Relaxed point defects in W7Re2B4C7 (P-6m2)

Each is one defect in a periodic cell, named by the atoms that it adds and removes. Nearby atoms may have rearranged, and its site needn't be the most stable one. Unless it was free, the lattice is the bulk crystal's, which may come from another functional.

Cu in place of one W atom (B36C63CuRe18W62), relaxed in r2SCAN:
180
Lattice="-8.7212 0 0 4.3606 -7.5528 0 0 0 27.396" pbc="T T T"
W -2.908 -5.037 0.007
W 0 -5.035 0.006
W 2.908 -5.037 0.007
W -4.361 -2.518 0.005
W -1.453 -2.516 0.007
W 1.453 -2.516 0.007
W -5.816 0 0.007
W -2.905 0 0.007
W 0 0 0.019
C -4.361 -5.881 1.437
C -1.454 -5.875 1.414
C 1.454 -5.875 1.414
C -5.813 -3.356 1.425
C -2.909 -3.356 1.425
C 0 -3.356 1.414
C -7.274 -0.836 1.437
C -4.361 -0.841 1.425
C -1.447 -0.836 1.437
W -5.812 -5.032 2.842
W -2.91 -5.032 2.842
W 0 -5.035 2.838
W -7.263 -2.517 2.842
W -4.361 -2.518 2.844
W -1.458 -2.517 2.842
W -5.812 -0.004 2.842
W -2.909 -0.004 2.842
W 0 0 2.905
C -4.361 -5.798 4.221
C -7.202 -0.877 4.221
C -1.519 -0.877 4.221
C -1.458 -5.877 4.273
C 1.458 -5.877 4.273
C -5.82 -3.36 4.276
C -2.901 -3.36 4.276
C 0 -3.352 4.273
C -4.361 -0.832 4.276
W -5.793 -5.035 5.674
W -2.929 -5.035 5.674
W 0 -5.035 5.678
W -7.257 -2.499 5.674
W -4.361 -2.518 5.675
W -1.465 -2.499 5.674
W -5.825 -0.019 5.674
W -2.897 -0.019 5.674
Cu 0 0 5.793
B -1.461 -5.879 7.253
B 1.461 -5.879 7.253
B -4.361 -5.838 7.292
B -5.814 -3.357 7.265
B -2.907 -3.357 7.265
B 0 -3.348 7.253
B -7.236 -0.857 7.292
B -1.485 -0.857 7.292
B -4.361 -0.839 7.265
B -1.448 -7.544 7.929
B 1.448 -7.544 7.929
B -2.897 -5.035 7.929
B 0 -5.035 7.935
B 2.897 -5.035 7.929
B -4.361 -2.518 7.926
B -1.449 -2.526 7.929
B 1.449 -2.526 7.929
B 0 0 7.958
Re -4.361 -5.873 9.448
Re -7.267 -0.84 9.448
Re -1.454 -0.84 9.448
Re -1.454 -5.875 9.46
Re 1.454 -5.875 9.46
Re -5.814 -3.357 9.463
Re -2.907 -3.357 9.463
Re 0 -3.356 9.46
Re -4.361 -0.839 9.463
C -5.813 -5.035 10.834
C -2.908 -5.035 10.834
C 0 -5.035 10.848
C -7.267 -2.517 10.834
C -4.361 -2.518 10.839
C -1.454 -2.517 10.834
C -5.815 -0.001 10.834
C -2.906 -0.001 10.834
C 0 0 10.876
W -4.361 -5.876 12.274
W -1.452 -5.874 12.275
W 1.452 -5.874 12.275
W -5.814 -3.357 12.278
W -2.907 -3.357 12.278
W 0 -3.358 12.275
W -7.269 -0.838 12.274
W -4.361 -0.839 12.278
W -1.452 -0.838 12.274
C -2.907 -5.036 13.695
C 0 -5.035 13.694
C 2.907 -5.036 13.695
C -4.361 -2.518 13.695
C -1.453 -2.518 13.695
C 1.453 -2.518 13.695
C -5.814 0.001 13.695
C -2.907 0.001 13.695
C 0 0 13.697
W -4.361 -5.875 15.111
W -1.453 -5.874 15.112
W 1.453 -5.874 15.112
W -5.814 -3.357 15.111
W -2.907 -3.357 15.111
W 0 -3.358 15.112
W -7.268 -0.839 15.111
W -4.361 -0.839 15.111
W -1.453 -0.839 15.111
C -2.907 -5.035 16.554
C 0 -5.035 16.552
C 2.907 -5.035 16.554
C -4.361 -2.518 16.553
C -1.453 -2.518 16.554
C 1.453 -2.518 16.554
C -5.814 0 16.554
C -2.907 0 16.554
C 0 0 16.553
Re -4.361 -5.874 17.927
Re -1.453 -5.874 17.928
Re 1.453 -5.874 17.928
Re -5.814 -3.357 17.928
Re -2.907 -3.357 17.928
Re 0 -3.357 17.928
Re -7.268 -0.839 17.927
Re -4.361 -0.839 17.928
Re -1.453 -0.839 17.927
B -2.907 -5.035 19.464
B 0 -5.035 19.465
B 2.907 -5.035 19.464
B -4.361 -2.518 19.464
B -1.454 -2.518 19.464
B 1.454 -2.518 19.464
B -5.814 0 19.464
B -2.907 0 19.464
B 0 0 19.464
B -4.361 -5.874 20.119
B -1.454 -5.875 20.12
B 1.454 -5.875 20.12
B -5.814 -3.357 20.12
B -2.907 -3.357 20.12
B 0 -3.356 20.12
B -7.268 -0.839 20.119
B -4.361 -0.839 20.12
B -1.454 -0.839 20.119
W -2.907 -5.035 21.718
W 0 -5.035 21.72
W 2.907 -5.035 21.718
W -4.361 -2.518 21.718
W -1.454 -2.517 21.718
W 1.454 -2.517 21.718
W -5.814 0 21.718
W -2.907 0 21.718
W 0 0 21.718
C -4.361 -5.875 23.128
C -1.454 -5.875 23.128
C 1.454 -5.875 23.128
C -5.814 -3.357 23.128
C -2.907 -3.357 23.128
C 0 -3.356 23.128
C -7.268 -0.839 23.128
C -4.361 -0.839 23.128
C -1.453 -0.839 23.128
W -2.907 -5.036 24.564
W 0 -5.035 24.564
W 2.907 -5.036 24.564
W -4.361 -2.518 24.564
W -1.453 -2.517 24.564
W 1.453 -2.517 24.564
W -5.815 0 24.564
W -2.907 0 24.564
W 0 0 24.567
C -4.361 -5.878 25.978
C -1.453 -5.874 25.975
C 1.453 -5.874 25.975
C -5.814 -3.357 25.976
C -2.907 -3.357 25.976
C 0 -3.357 25.975
C -7.271 -0.837 25.978
C -4.361 -0.84 25.976
C -1.45 -0.837 25.978

Cu in place of one Re atom (B36C63CuRe17W63), relaxed in r2SCAN:
180
Lattice="-8.7212 0 0 4.3606 -7.5528 0 0 0 27.396" pbc="T T T"
W -2.907 -5.035 0.002
W 0 -5.036 0.002
W 2.907 -5.035 0.002
W -4.361 -2.517 0.002
W -1.454 -2.517 0.002
W 1.454 -2.517 0.002
W -5.814 0 0.002
W -2.907 0 0.002
W 0 0 0.002
C -4.361 -5.874 1.424
C -1.454 -5.875 1.424
C 1.454 -5.875 1.424
C -5.814 -3.357 1.424
C -2.907 -3.357 1.424
C 0 -3.357 1.425
C -7.267 -0.839 1.424
C -4.361 -0.839 1.426
C -1.454 -0.839 1.424
W 4.361 -7.551 2.842
W -2.908 -5.036 2.842
W 0 -5.036 2.837
W 2.908 -5.036 2.842
W -4.361 -2.517 2.84
W -1.454 -2.517 2.837
W 1.454 -2.517 2.837
W -5.814 0 2.84
W -2.908 0 2.84
C -4.361 -5.874 4.254
C -1.456 -5.877 4.273
C 1.456 -5.877 4.273
C -5.811 -3.358 4.273
C -2.91 -3.358 4.273
C 0 -3.357 4.268
C -7.267 -0.836 4.273
C -4.361 -0.839 4.27
C -1.454 -0.836 4.273
W -4.361 -7.55 5.697
W -5.811 -5.037 5.697
W -2.91 -5.037 5.697
W 0 -5.034 5.672
W -4.361 -2.514 5.681
W -1.453 -2.518 5.672
W 1.453 -2.518 5.672
W -5.811 -0.002 5.681
W -2.91 -0.002 5.681
B -4.361 -5.874 7.279
B -1.452 -5.871 7.282
B 1.452 -5.871 7.282
B -5.818 -3.358 7.282
B -2.903 -3.358 7.282
B 0 -3.357 7.266
B -7.27 -0.842 7.282
B -4.361 -0.839 7.285
B -1.451 -0.842 7.282
B -1.458 -7.55 7.938
B 1.458 -7.55 7.938
B -2.894 -5.028 7.905
B 0 -5.026 7.925
B 2.894 -5.028 7.905
B -4.361 -2.522 7.938
B -1.446 -2.522 7.925
B 1.446 -2.522 7.925
B 0 -0.015 7.905
Cu -4.361 -5.874 9.416
Re -1.428 -5.875 9.471
Re 1.428 -5.875 9.471
Re 0 -3.357 9.469
Re -5.826 -3.335 9.471
Re -2.895 -3.335 9.471
Re -7.255 -0.861 9.471
Re -1.467 -0.861 9.471
Re -4.361 -0.839 9.468
C -1.456 -7.551 10.837
C 1.456 -7.551 10.837
C 0 -5.02 10.847
C -4.361 -2.521 10.837
C -1.44 -2.525 10.847
C 1.44 -2.525 10.847
C -2.857 -5.006 10.893
C 2.857 -5.006 10.893
C 0 -0.058 10.893
W -4.361 -5.874 12.208
W -1.449 -5.863 12.278
W 1.449 -5.863 12.278
W -5.826 -3.359 12.278
W -2.895 -3.359 12.278
W 0 -3.357 12.285
W -7.275 -0.849 12.278
W -4.361 -0.839 12.28
W -1.446 -0.849 12.278
C -4.361 -7.551 13.692
C -5.813 -5.036 13.692
C -2.909 -5.036 13.692
C 0 -5.035 13.703
C -4.361 -2.518 13.704
C -1.454 -2.518 13.703
C 1.454 -2.518 13.703
C -5.815 0 13.704
C -2.906 0 13.704
W -4.361 -5.874 15.098
W -1.454 -5.875 15.109
W 1.454 -5.875 15.109
W -5.813 -3.357 15.109
W -2.908 -3.357 15.109
W 0 -3.357 15.115
W -7.268 -0.838 15.109
W -4.361 -0.839 15.11
W -1.453 -0.838 15.109
C -4.361 -7.551 16.553
C -5.812 -5.036 16.553
C -2.909 -5.036 16.553
C 0 -5.036 16.556
C -7.267 -2.517 16.556
C -4.361 -2.518 16.557
C -1.454 -2.517 16.556
C -5.814 0 16.557
C -2.907 0 16.557
Re -4.361 -5.874 17.924
Re -1.454 -5.874 17.926
Re 1.454 -5.874 17.926
Re -5.814 -3.357 17.926
Re -2.907 -3.357 17.926
Re 0 -3.357 17.928
Re -7.268 -0.839 17.926
Re -4.361 -0.839 17.926
Re -1.453 -0.839 17.926
B -2.907 -5.035 19.464
B 0 -5.035 19.464
B 2.907 -5.035 19.464
B -4.361 -2.518 19.464
B -1.454 -2.518 19.464
B 1.454 -2.518 19.464
B -5.815 0 19.464
B -2.907 0 19.464
B 0 0 19.464
B -4.361 -5.874 20.117
B -1.454 -5.874 20.118
B 1.454 -5.874 20.118
B -5.814 -3.357 20.118
B -2.907 -3.357 20.118
B 0 -3.357 20.118
B -7.268 -0.839 20.118
B -4.361 -0.839 20.117
B -1.453 -0.839 20.118
W -2.907 -5.035 21.716
W 0 -5.035 21.717
W 2.907 -5.035 21.716
W -4.361 -2.518 21.716
W -1.453 -2.518 21.717
W 1.453 -2.518 21.717
W -5.814 0 21.716
W -2.907 0 21.716
W 0 0 21.716
C -4.361 -5.874 23.126
C -1.454 -5.874 23.125
C 1.454 -5.874 23.125
C -5.814 -3.357 23.125
C -2.907 -3.357 23.125
C 0 -3.357 23.125
C -7.268 -0.839 23.125
C -4.361 -0.839 23.124
C -1.453 -0.839 23.125
W -2.907 -5.035 24.56
W 0 -5.035 24.561
W 2.907 -5.035 24.56
W -4.361 -2.518 24.56
W -1.454 -2.517 24.561
W 1.454 -2.517 24.561
W -5.814 0 24.56
W -2.907 0 24.56
W 0 0 24.56
C -4.361 -5.874 25.972
C -1.454 -5.874 25.972
C 1.454 -5.874 25.972
C -5.814 -3.357 25.972
C -2.907 -3.357 25.972
C 0 -3.357 25.972
C -7.268 -0.839 25.972
C -4.361 -0.839 25.972
C -1.453 -0.839 25.972

Cu in place of one B atom (B35C63CuRe18W63), relaxed in r2SCAN:
180
Lattice="-8.7212 0 0 4.3606 -7.5528 0 0 0 27.396" pbc="T T T"
C -4.359 -5.874 1.399
C -1.451 -5.875 1.404
C 1.454 -5.875 1.404
C -5.812 -3.355 1.404
C -2.906 -3.355 1.404
C 0.001 -3.356 1.407
C -7.265 -0.839 1.404
C -4.359 -0.838 1.407
C -1.454 -0.839 1.404
W -4.359 -7.552 2.807
W -5.813 -5.034 2.807
W -2.906 -5.034 2.807
W 0.001 -5.036 2.814
W -7.265 -2.516 2.814
W -4.359 -2.514 2.817
W -1.453 -2.516 2.814
W -5.811 -0.001 2.817
W -2.908 -0.001 2.817
C -4.359 -5.874 4.237
C -1.441 -5.879 4.242
C 1.444 -5.879 4.242
C -5.813 -3.343 4.242
C -2.905 -3.343 4.242
C -7.256 -0.845 4.242
C -1.463 -0.845 4.242
C 0.001 -3.356 4.256
C -4.359 -0.838 4.261
W -2.86 -5.008 5.601
W 2.863 -5.008 5.601
W 0.001 -0.052 5.601
W -1.454 -7.551 5.671
W 1.457 -7.551 5.671
W 0.001 -5.03 5.67
W -4.359 -2.519 5.671
W -1.448 -2.519 5.67
W 1.451 -2.519 5.67
Cu -4.359 -5.874 7.264
B -1.457 -5.873 7.286
B 1.46 -5.873 7.285
B -5.811 -3.361 7.285
B -2.908 -3.361 7.286
B 0.001 -3.356 7.28
B -7.269 -0.834 7.285
B -4.359 -0.838 7.288
B -1.449 -0.834 7.285
B -1.453 -7.551 7.94
B 1.456 -7.551 7.94
B 0.001 -5.034 7.936
B -7.267 -2.517 7.936
B -4.359 -2.518 7.94
B -1.452 -2.517 7.936
B -2.801 -4.974 8.013
B 2.804 -4.974 8.013
B 0.001 -0.12 8.013
Re -1.439 -5.864 9.486
Re 1.442 -5.864 9.486
Re 0.001 -3.356 9.475
Re -5.828 -3.35 9.486
Re -2.89 -3.349 9.486
Re -7.268 -0.855 9.486
Re -1.45 -0.855 9.486
Re -4.359 -0.838 9.48
Re -4.359 -5.874 9.567
C -2.899 -5.03 10.881
C 0.001 -5.033 10.863
C 2.902 -5.03 10.881
C -4.359 -2.516 10.861
C -1.451 -2.518 10.863
C 1.454 -2.518 10.863
C -5.812 0 10.861
C -2.906 0 10.861
C 0.001 -0.007 10.881
W -4.359 -5.874 12.317
W -1.449 -5.873 12.299
W 1.452 -5.873 12.299
W -5.815 -3.354 12.299
W -2.904 -3.354 12.299
W 0.001 -3.356 12.298
W -7.265 -0.841 12.299
W -4.359 -0.838 12.298
W -1.453 -0.841 12.299
C -2.904 -5.033 13.717
C 0.001 -5.033 13.714
C 2.907 -5.033 13.718
C -4.359 -2.516 13.715
C -1.451 -2.518 13.714
C 1.454 -2.518 13.714
C -5.812 0 13.715
C -2.906 0 13.715
C 0.001 -0.001 13.718
W -4.359 -5.874 15.131
W -1.452 -5.874 15.127
W 1.454 -5.874 15.127
W -5.813 -3.356 15.127
W -2.905 -3.356 15.127
W 0.001 -3.356 15.126
W -7.266 -0.839 15.127
W -4.359 -0.838 15.125
W -1.452 -0.839 15.127
C -5.813 -5.034 16.565
C -2.906 -5.034 16.565
C 0.001 -5.034 16.564
C -7.266 -2.517 16.564
C -4.359 -2.517 16.564
C -1.452 -2.517 16.564
C -8.72 0.001 16.565
C -5.813 0.001 16.564
C -2.906 0.001 16.564
Re -4.359 -5.874 17.935
Re -1.452 -5.874 17.935
Re 1.455 -5.874 17.935
Re -5.813 -3.356 17.935
Re -2.906 -3.356 17.935
Re 0.001 -3.356 17.934
Re -7.266 -0.838 17.935
Re -4.359 -0.838 17.934
Re -1.452 -0.838 17.935
B -1.452 -7.552 19.467
B 1.455 -7.552 19.467
B -5.813 -5.034 19.467
B -2.905 -5.034 19.467
B 0.001 -5.034 19.467
B -7.266 -2.517 19.467
B -4.359 -2.517 19.467
B -1.452 -2.517 19.467
B -8.72 0.001 19.467
B -4.359 -5.874 20.121
B -1.452 -5.874 20.122
B 1.455 -5.874 20.122
B -5.813 -3.356 20.122
B -2.906 -3.356 20.122
B 0.001 -3.356 20.121
B -7.266 -0.838 20.122
B -4.359 -0.838 20.121
B -1.452 -0.838 20.122
W -4.359 -7.552 21.713
W 1.455 -7.552 21.713
W -5.813 -5.034 21.713
W -2.906 -5.034 21.713
W 0.001 -5.035 21.713
W -7.266 -2.517 21.713
W -4.359 -2.517 21.713
W -1.452 -2.517 21.713
W -5.813 0.001 21.713
C -4.359 -5.874 23.12
C -1.452 -5.874 23.119
C 1.455 -5.874 23.119
C -5.813 -3.356 23.119
C -2.906 -3.356 23.119
C 0.001 -3.356 23.12
C -7.266 -0.838 23.119
C -4.359 -0.838 23.12
C -1.452 -0.838 23.119
W -5.813 -5.034 24.549
W -2.906 -5.034 24.549
W 0.001 -5.035 24.55
W -7.266 -2.517 24.55
W -4.359 -2.517 24.55
W -1.452 -2.517 24.55
W -8.72 0.001 24.549
W -5.813 0.001 24.55
W -2.906 0.001 24.55
C -4.359 -5.874 25.958
C -1.452 -5.874 25.96
C 1.455 -5.874 25.96
C -5.813 -3.356 25.96
C -2.906 -3.356 25.96
C 0.001 -3.356 25.96
C -7.266 -0.839 25.96
C -4.359 -0.838 25.96
C -1.452 -0.839 25.96
W -5.813 -5.034 27.378
W -2.905 -5.034 27.378
W 0.001 -5.034 27.38
W -7.267 -2.517 27.38
W -4.359 -2.516 27.38
W -1.452 -2.517 27.379
W -8.72 0 27.378
W -5.812 0 27.38
W -2.906 0 27.38

Cu in place of one C atom (B36C62CuRe18W63), relaxed in r2SCAN:
180
Lattice="-8.7212 0 0 4.3606 -7.5528 0 0 0 27.396" pbc="T T T"
C -4.361 -5.875 1.411
C -1.453 -5.874 1.411
C 1.453 -5.874 1.411
C -5.814 -3.357 1.412
C -2.907 -3.357 1.412
C 0 -3.357 1.411
C -7.268 -0.839 1.411
C -4.361 -0.839 1.412
C -1.453 -0.839 1.411
W -2.907 -5.035 2.821
W 0 -5.035 2.822
W 2.907 -5.035 2.821
W -4.361 -2.518 2.822
W -1.453 -2.518 2.821
W 1.453 -2.518 2.821
W -5.814 0 2.821
W -2.907 0 2.821
W 0 0 2.824
C -4.361 -5.873 4.249
C -1.453 -5.874 4.25
C 1.453 -5.874 4.25
C 0 -3.357 4.25
C -7.266 -0.84 4.249
C -1.455 -0.84 4.249
C -5.814 -3.357 4.25
C -2.907 -3.357 4.25
C -4.361 -0.839 4.25
W -5.815 -5.031 5.654
W -2.907 -5.031 5.654
W 0 -5.035 5.66
W -7.264 -2.52 5.654
W -4.361 -2.518 5.659
W -1.457 -2.52 5.654
W -5.81 -0.002 5.654
W -2.911 -0.002 5.654
W 0 0 5.666
B -4.361 -5.875 7.247
B -7.269 -0.839 7.247
B -1.453 -0.839 7.247
B -1.45 -5.872 7.261
B 1.45 -5.872 7.261
B -5.812 -3.356 7.259
B -2.909 -3.356 7.259
B 0 -3.361 7.261
B -4.361 -0.842 7.259
B -1.441 -7.547 7.891
B 1.441 -7.547 7.891
B -2.896 -5.028 7.891
B 0 -5.035 7.922
B 2.896 -5.028 7.891
B -4.361 -2.518 7.904
B -1.455 -2.531 7.891
B 1.455 -2.531 7.891
B 0 0 7.947
Re -4.361 -5.739 9.397
Re -7.151 -0.907 9.397
Re -1.571 -0.907 9.397
Re -1.466 -5.882 9.461
Re 1.466 -5.882 9.461
Re -5.822 -3.361 9.46
Re -2.9 -3.361 9.46
Re 0 -3.343 9.461
Re -4.361 -0.83 9.46
C -5.809 -5.03 10.84
C -2.912 -5.03 10.84
C 0 -5.035 10.836
C -7.26 -2.516 10.84
C -4.361 -2.518 10.843
C -1.461 -2.516 10.84
C -5.812 -0.007 10.84
C -2.909 -0.007 10.84
Cu 0 0 10.816
W -1.451 -5.873 12.291
W 1.451 -5.873 12.291
W -5.814 -3.357 12.29
W -2.907 -3.357 12.29
W 0 -3.359 12.291
W -4.361 -0.839 12.29
W -4.361 -5.801 12.354
W -7.204 -0.876 12.354
W -1.517 -0.876 12.354
C -1.438 -7.546 13.733
C 1.438 -7.546 13.733
C -2.893 -5.026 13.733
C 0 -5.035 13.709
C 2.893 -5.026 13.733
C -4.361 -2.518 13.72
C -1.455 -2.534 13.733
C 1.455 -2.534 13.733
C 0 0 13.724
W -4.361 -5.876 15.142
W -1.449 -5.872 15.134
W 1.449 -5.872 15.134
W -5.814 -3.357 15.136
W -2.907 -3.357 15.136
W 0 -3.362 15.134
W -7.269 -0.838 15.142
W -4.361 -0.839 15.136
W -1.452 -0.838 15.142
C -2.906 -5.034 16.578
C 0 -5.035 16.574
C 2.906 -5.034 16.578
C -4.361 -2.518 16.576
C -1.454 -2.519 16.578
C 1.454 -2.519 16.578
C -5.813 0 16.578
C -2.908 0 16.578
C 0 0 16.58
Re -4.361 -5.873 17.948
Re -1.454 -5.875 17.946
Re 1.454 -5.875 17.946
Re -5.814 -3.357 17.947
Re -2.907 -3.357 17.947
Re 0 -3.356 17.946
Re -7.267 -0.84 17.948
Re -4.361 -0.839 17.947
Re -1.454 -0.84 17.948
B -2.907 -5.035 19.478
B 0 -5.035 19.477
B 2.907 -5.035 19.478
B -4.361 -2.518 19.479
B -1.453 -2.518 19.478
B 1.453 -2.518 19.478
B -5.814 0 19.478
B -2.907 0 19.478
B 0 0 19.479
B -4.361 -5.874 20.134
B -1.454 -5.875 20.133
B 1.454 -5.875 20.133
B -5.814 -3.357 20.133
B -2.907 -3.357 20.133
B 0 -3.357 20.133
B -7.268 -0.839 20.134
B -4.361 -0.839 20.133
B -1.453 -0.839 20.134
W -2.908 -5.035 21.724
W 0 -5.035 21.724
W 2.908 -5.035 21.724
W -4.361 -2.518 21.725
W -1.454 -2.517 21.724
W 1.454 -2.517 21.724
W -5.814 0 21.724
W -2.907 0 21.724
W 0 0 21.724
C -4.361 -5.874 23.13
C -1.453 -5.874 23.129
C 1.453 -5.874 23.129
C -5.814 -3.357 23.129
C -2.907 -3.357 23.129
C 0 -3.357 23.129
C -7.268 -0.839 23.13
C -4.361 -0.839 23.129
C -1.454 -0.839 23.13
W -2.907 -5.035 24.56
W 0 -5.035 24.56
W 2.907 -5.035 24.56
W -4.361 -2.518 24.56
W -1.454 -2.518 24.56
W 1.454 -2.518 24.56
W -5.814 0 24.56
W -2.907 0 24.56
W 0 0 24.56
C -4.361 -5.874 25.968
C -1.453 -5.874 25.969
C 1.453 -5.874 25.969
C -5.814 -3.357 25.969
C -2.907 -3.357 25.969
C 0 -3.357 25.969
C -7.267 -0.839 25.968
C -4.361 -0.839 25.969
C -1.454 -0.839 25.968
W -2.907 -5.035 27.389
W 0 -5.035 27.389
W 2.907 -5.035 27.389
W -4.361 -2.518 27.389
W -1.454 -2.517 27.389
W 1.454 -2.517 27.389
W -5.814 0 27.389
W -2.907 0 27.389
W 0 0 27.389
